Relaxed surfaces of Se3Bi4As2 (P-3m1)

Miller indices refer to the conventional cell with roughly a = 4.1 Å, c = 17.9 Å. A slab's termination, or an adsorbate's site, needn't be the most stable one. Unless it was free, the lattice is the bulk crystal's, which may come from another functional.

A (0001) slab (2 As, 4 Bi and 3 Se atoms), relaxed in r2SCAN with the first 3 atoms held:
9
Lattice="4.16 0 0 -2.08 3.6027 0 0 0 29.4015" pbc="T T F"
Bi 0 0 12.338
Se 0 2.402 15.201
Bi 2.08 1.201 16.763
Bi 0 0 7.234
As 0 2.402 8.686
As 2.08 1.201 10.893
Se 0 0 18.665
Bi 0 2.402 20.625
Se 2.08 1.201 22.154
